Relaxed surfaces of Dy2Hf2O7 (Fd-3m)

Miller indices refer to the conventional cell with roughly a = 10.4 Å. A slab's termination, or an adsorbate's site, needn't be the most stable one. Unless it was free, the lattice is the bulk crystal's, which may come from another functional.

A (331) slab (20 Dy, 20 Hf and 70 O atoms), relaxed in r2SCAN with the first 44 atoms held:
110
Lattice="7.3838 0 0 3.6919 16.0927 0 0 0 27.2316" pbc="T T F"
O 1.846 6.832 11.35
Hf 3.692 5.929 11.563
Hf 7.384 5.929 11.563
Dy 5.538 13.975 11.563
Hf 9.23 13.975 11.563
O 5.538 5.026 11.776
O 3.425 12.766 12.122
O 7.651 12.766 12.122
O 1.846 2.485 12.375
O 5.538 2.117 12.461
O 3.959 10.225 12.721
O 7.117 10.225 12.721
Dy 3.692 0.847 12.761
Dy 7.384 0.847 12.761
O 3.959 7.562 12.801
O 7.117 7.562 12.801
Hf 5.538 8.893 12.761
Dy 9.23 8.893 12.761
O 9.23 15.302 13.147
O 5.538 15.669 13.06
O 3.425 5.021 13.399
O 7.651 5.021 13.399
O 5.538 12.761 13.746
Hf 1.846 3.811 13.959
Dy 5.538 3.811 13.959
Hf 3.692 11.858 13.959
Hf 7.384 11.858 13.959
O 9.23 10.954 14.171
O 3.425 2.602 14.518
O 7.651 2.602 14.518
O 5.538 8.413 14.77
O 1.846 8.046 14.857
O 3.959 0.061 15.116
O 7.117 0.061 15.116
Dy 3.692 6.776 15.156
Dy 7.384 6.776 15.156
O 3.425 13.491 15.196
O 7.651 13.491 15.196
Dy 5.538 14.822 15.156
Hf 9.23 14.822 15.156
O 1.846 5.138 15.542
O 5.538 5.505 15.456
O 3.959 10.95 15.795
O 7.117 10.95 15.795
O 1.846 6.294 7.861
O 3.573 11.903 7.961
O 7.503 11.903 7.961
Dy 5.538 12.96 7.951
Hf 9.23 12.998 8.048
O 3.411 14.504 7.972
O 7.664 14.504 7.972
O 1.846 3.453 8.344
O 5.538 4.116 8.395
Dy 3.508 4.935 8.385
Dy 7.568 4.935 8.385
O 5.538 0.906 8.732
O 3.803 9.168 8.71
O 7.273 9.168 8.71
O 1.846 0.466 8.767
Hf 3.774 0.046 9.111
Hf 7.302 0.046 9.111
Dy 1.846 8.025 9.189
Hf 5.538 8.27 9.193
O 4.143 6.72 9.672
O 6.932 6.72 9.672
O 9.23 12.618 9.94
O 5.538 12.411 9.977
Dy 3.67 10.94 10.187
Dy 7.406 10.94 10.187
Hf 1.846 2.691 10.27
Dy 5.538 2.986 10.396
O 3.291 4.237 10.441
O 7.785 4.237 10.441
O 3.626 1.636 10.493
O 7.45 1.636 10.493
O 5.538 9.488 10.7
O 9.23 9.792 10.685
O 3.543 15.098 10.825
O 7.533 15.098 10.825
O 5.538 2.625 16.162
Hf 3.693 1.657 16.48
Hf 7.383 1.657 16.48
Dy 9.23 9.803 16.464
Hf 5.538 9.852 16.532
O 1.846 0.75 16.661
O 3.893 8.543 16.965
O 7.183 8.543 16.965
O 5.538 13.994 17.123
O 9.23 14.275 17.128
Dy 5.538 4.481 17.334
O 3.732 5.958 17.354
O 7.344 5.958 17.354
O 3.332 3.394 17.546
O 7.744 3.394 17.546
Hf 1.846 4.76 17.549
Dy 3.704 12.669 17.504
Dy 7.371 12.669 17.504
O 9.23 11.552 17.695
O 5.538 11.251 17.958
O 4.142 0.627 18.129
O 6.933 0.627 18.129
Hf 3.556 7.478 18.602
Hf 7.519 7.478 18.602
O 9.23 8.636 18.63
Dy 5.538 15.487 18.587
Hf 9.23 15.296 18.746
O 1.846 6.145 19.103
O 5.538 7.458 19.233
O 3.632 14.306 19.176
O 7.444 14.306 19.176

A (110) slab (12 Dy, 12 Hf and 42 O atoms), relaxed in r2SCAN with the first 22 atoms held:
66
Lattice="7.3838 0 0 0 10.4423 0 0 0 24.8365" pbc="T T F"
Hf 0 0 11.362
Hf 3.692 0 11.362
O 5.538 0.928 11.362
O 1.846 3.539 11.362
O 5.538 3.916 11.362
Dy 0 5.221 11.362
Dy 3.692 5.221 11.362
O 1.846 6.526 11.362
O 5.538 6.904 11.362
O 1.846 9.514 11.362
O 0.267 1.305 12.941
O 3.425 1.305 12.941
O 3.959 9.137 12.941
O 7.117 9.137 12.941
Hf 1.846 2.611 13.208
Dy 5.538 2.611 13.208
Dy 1.846 7.832 13.208
Hf 5.538 7.832 13.208
O 0.267 3.916 13.475
O 3.425 3.916 13.475
O 3.959 6.526 13.475
O 7.117 6.526 13.475
O 5.538 5.149 6.938
O 1.846 5.293 6.938
O 1.846 1.563 7.614
O 5.538 8.88 7.614
Hf 0 5.221 7.677
Hf 3.692 5.221 7.677
O 5.538 1.259 7.838
O 1.846 9.183 7.838
Dy 0 0 7.906
Dy 3.692 0 7.906
O 0.095 3.849 9.028
O 3.597 3.849 9.028
O 3.787 6.593 9.028
O 7.289 6.593 9.028
Hf 1.846 2.562 9.328
Hf 5.538 7.881 9.328
Dy 5.538 2.414 9.659
Dy 1.846 8.029 9.659
O 0.304 1.316 9.783
O 3.388 1.316 9.783
O 3.996 9.126 9.783
O 7.08 9.126 9.783
O 5.538 1.318 15.001
O 1.846 9.124 15.001
O 1.846 1.574 15.071
O 5.538 4.207 15.071
O 1.846 6.235 15.071
O 5.538 8.868 15.071
Hf 0 5.221 15.181
Hf 3.692 5.221 15.181
Dy 0 0 15.345
Dy 3.692 0 15.345
O 0.474 3.889 16.557
O 3.218 3.889 16.557
O 4.166 6.554 16.557
O 6.91 6.554 16.557
Dy 5.538 2.626 16.707
Dy 1.846 7.816 16.707
Hf 1.846 2.395 16.846
Hf 5.538 8.047 16.846
O 0.043 1.411 17.104
O 3.649 1.411 17.104
O 3.735 9.032 17.104
O 7.341 9.032 17.104

A (221) slab (24 Dy, 24 Hf and 84 O atoms), relaxed in r2SCAN with the first 54 atoms held:
132
Lattice="7.3838 0 0 0 22.1515 0 0 0 26.6525" pbc="T T F"
O 1.846 18.46 11.276
O 1.846 7.028 11.402
O 0.267 13.011 11.528
O 3.425 13.011 11.528
Hf 0 6.153 11.712
Hf 3.692 6.153 11.712
Dy 0 17.229 11.712
Dy 3.692 17.229 11.712
O 3.959 21.447 11.895
O 7.117 21.447 11.895
O 5.538 5.278 12.021
O 5.538 15.998 12.147
O 1.846 15.643 12.272
O 3.959 10.549 12.398
O 7.117 10.549 12.398
Dy 1.846 9.23 12.582
Hf 5.538 9.23 12.582
Dy 1.846 20.306 12.582
Hf 5.538 20.306 12.582
O 3.959 7.91 12.765
O 7.117 7.91 12.765
O 1.846 2.817 12.891
O 5.538 2.461 13.017
O 5.538 13.181 13.143
O 3.959 19.164 13.268
O 7.117 19.164 13.268
Dy 0 1.231 13.452
Dy 3.692 1.231 13.452
Hf 0 12.306 13.452
Hf 3.692 12.306 13.452
O 0.267 5.449 13.636
O 3.425 5.449 13.636
O 1.846 11.431 13.761
O 1.846 0 13.887
O 5.538 21.796 14.013
O 0.267 16.702 14.139
O 3.425 16.702 14.139
Hf 1.846 4.307 14.322
Dy 5.538 4.307 14.322
Hf 1.846 15.383 14.322
Dy 5.538 15.383 14.322
O 0.267 14.063 14.506
O 3.425 14.063 14.506
O 5.538 8.97 14.632
O 1.846 8.614 14.757
O 1.846 19.335 14.883
O 0.267 3.165 15.009
O 3.425 3.165 15.009
Dy 0 7.384 15.192
Dy 3.692 7.384 15.192
Hf 0 18.46 15.192
Hf 3.692 18.46 15.192
O 3.959 11.602 15.376
O 7.117 11.602 15.376
O 5.538 6.644 7.672
O 1.846 6.163 8.096
Dy 3.886 5.439 8.471
Dy 7.19 5.439 8.471
O 3.76 9.309 8.519
O 7.316 9.309 8.519
O 5.538 3.99 8.794
Hf 5.538 8.373 8.884
O 4.091 20.693 8.916
O 6.985 20.693 8.916
Dy 1.846 8.251 9.091
Hf 5.538 19.114 9.218
O 3.812 18.09 9.304
O 7.264 18.09 9.304
Dy 1.846 19.153 9.264
O 1.846 1.338 9.4
O 1.846 12.51 9.419
O 5.538 12.271 9.689
O 5.538 0.898 9.792
Hf 0.088 0.083 10.008
Hf 3.604 0.083 10.008
O 4.146 6.981 9.951
O 6.93 6.981 9.951
Dy 0.043 11.214 10.025
Dy 3.649 11.214 10.025
O 0.132 15.334 10.284
O 3.56 15.334 10.284
O 1.846 21.093 10.461
O 0.429 4.399 10.568
O 3.263 4.399 10.568
O 5.538 9.426 10.605
O 1.846 9.864 10.583
Hf 1.846 14.238 10.564
Dy 5.538 2.99 10.695
Hf 1.846 2.874 10.797
Dy 5.538 14.178 10.79
O 5.538 18.868 11.183
O 0.128 1.818 11.341
O 3.564 1.818 11.341
O 5.538 17.668 15.604
Dy 1.846 10.684 15.83
O 5.538 6.092 15.906
Dy 1.846 21.25 15.931
Hf 5.538 21.49 15.928
O 1.846 5.867 16.001
Hf 5.538 10.645 16.155
O 3.93 20.33 16.17
O 7.146 20.33 16.17
O 4.084 0.755 16.267
O 6.992 0.755 16.267
O 5.538 14.763 16.412
O 1.846 14.99 16.401
Hf 0.084 2.548 16.861
Hf 3.608 2.548 16.861
O 5.538 3.332 16.867
O 3.823 9.254 16.876
O 7.253 9.254 16.876
Dy 0.026 13.567 16.886
Dy 3.666 13.567 16.886
O 0.441 17.618 17.023
O 3.251 17.618 17.023
O 1.846 12.301 17.233
O 1.846 1.864 17.441
O 5.538 12.039 17.533
Dy 5.538 16.469 17.626
Hf 1.846 16.311 17.801
Dy 5.538 5.288 17.883
Hf 1.846 5.509 17.922
O 0.285 4.24 18.112
O 3.407 4.24 18.112
O 0.161 6.797 18.325
O 3.531 6.797 18.325
O 0.061 15.345 18.377
O 3.631 15.345 18.377
Hf 0.003 8.708 18.713
Hf 3.689 8.708 18.713
O 1.846 9.112 19.35
O 5.538 8.851 19.447

A (211) slab (20 Dy, 20 Hf and 70 O atoms), relaxed in r2SCAN with the first 40 atoms held:
110
Lattice="7.3838 0 0 0 18.0866 0 0 0 25.9976" pbc="T T F"
O 3.959 3.986 11.021
O 7.117 3.986 11.021
O 3.959 17.551 11.021
O 7.117 17.551 11.021
O 1.846 5.493 11.625
O 1.846 10.015 11.625
Dy 1.846 3.014 11.933
Hf 5.538 3.014 11.933
O 5.538 9.797 11.933
Hf 1.846 12.058 11.933
Dy 5.538 12.058 11.933
O 5.538 14.319 11.933
O 1.846 0.536 12.241
O 1.846 14.101 12.241
O 3.959 2.043 12.845
O 7.117 2.043 12.845
O 3.959 6.565 12.845
O 7.117 6.565 12.845
Hf 0 0 12.999
Hf 3.692 0 12.999
Dy 0 9.043 12.999
Dy 3.692 9.043 12.999
O 0.267 11.522 13.153
O 3.425 11.522 13.153
O 0.267 16.044 13.153
O 3.425 16.044 13.153
O 5.538 3.986 13.757
O 5.538 17.551 13.757
O 1.846 3.768 14.065
Dy 1.846 6.029 14.065
Hf 5.538 6.029 14.065
O 1.846 8.29 14.065
Hf 1.846 15.072 14.065
Dy 5.538 15.072 14.065
O 5.538 8.072 14.373
O 5.538 12.594 14.373
O 0.267 0.536 14.976
O 3.425 0.536 14.976
O 0.267 14.101 14.976
O 3.425 14.101 14.976
O 5.538 3.354 7.77
Hf 1.846 6.004 7.761
O 1.846 12.398 7.758
Dy 1.846 14.801 7.926
O 5.538 11.991 8
O 1.846 7.804 8.136
O 3.807 0.587 8.622
O 7.269 0.587 8.622
Hf 3.694 12.138 8.668
Hf 7.382 12.138 8.668
O 0.069 14.168 8.734
O 3.623 14.168 8.734
O 0.439 5.354 8.815
O 3.253 5.354 8.815
Dy 3.919 2.792 8.953
Dy 7.157 2.792 8.953
O 0.125 10.092 9.032
O 3.567 10.092 9.032
Hf 5.538 17.938 9.547
O 5.538 15.975 9.604
Hf 1.846 9.18 9.747
O 1.846 15.989 9.709
O 1.846 2.377 9.835
Dy 1.846 0.106 9.912
Dy 5.538 8.858 9.933
O 5.538 1.9 10.254
O 5.538 6.6 10.275
O 0.077 12.351 10.641
O 3.615 12.351 10.641
O 0.308 8.036 10.66
O 3.383 8.036 10.66
Hf 0.026 6.034 10.832
Hf 3.666 6.034 10.832
Dy 3.787 15.234 10.787
Dy 7.288 15.234 10.787
Dy 3.772 2.859 14.957
Dy 7.303 2.859 14.957
O 3.784 9.877 15.123
O 7.292 9.877 15.123
O 3.977 5.442 15.373
O 7.099 5.442 15.373
Hf 3.877 11.986 15.4
Hf 7.199 11.986 15.4
O 1.846 16.176 15.817
O 5.538 2.217 16.035
Dy 5.538 -0.002 16.129
Dy 1.846 9.067 16.058
Hf 5.538 9.181 16.12
O 1.846 11.418 16.166
O 5.538 15.809 16.191
Hf 1.846 0.027 16.434
O 1.846 6.671 16.483
O 5.538 11.142 16.463
O 1.846 2.32 16.634
Dy 0.143 15.202 16.995
Dy 3.549 15.202 16.995
Hf 3.758 6.209 17.179
Hf 7.318 6.209 17.179
O 3.961 8.212 17.155
O 7.115 8.212 17.155
O 3.74 12.974 17.265
O 7.336 12.974 17.265
O 0.17 17.584 17.422
O 3.522 17.584 17.422
O 5.538 6.004 17.931
Dy 1.846 12.566 18.098
O 0.469 4.488 18.235
O 3.222 4.488 18.235
Hf 1.846 3.259 18.319
O 1.846 14.663 18.3
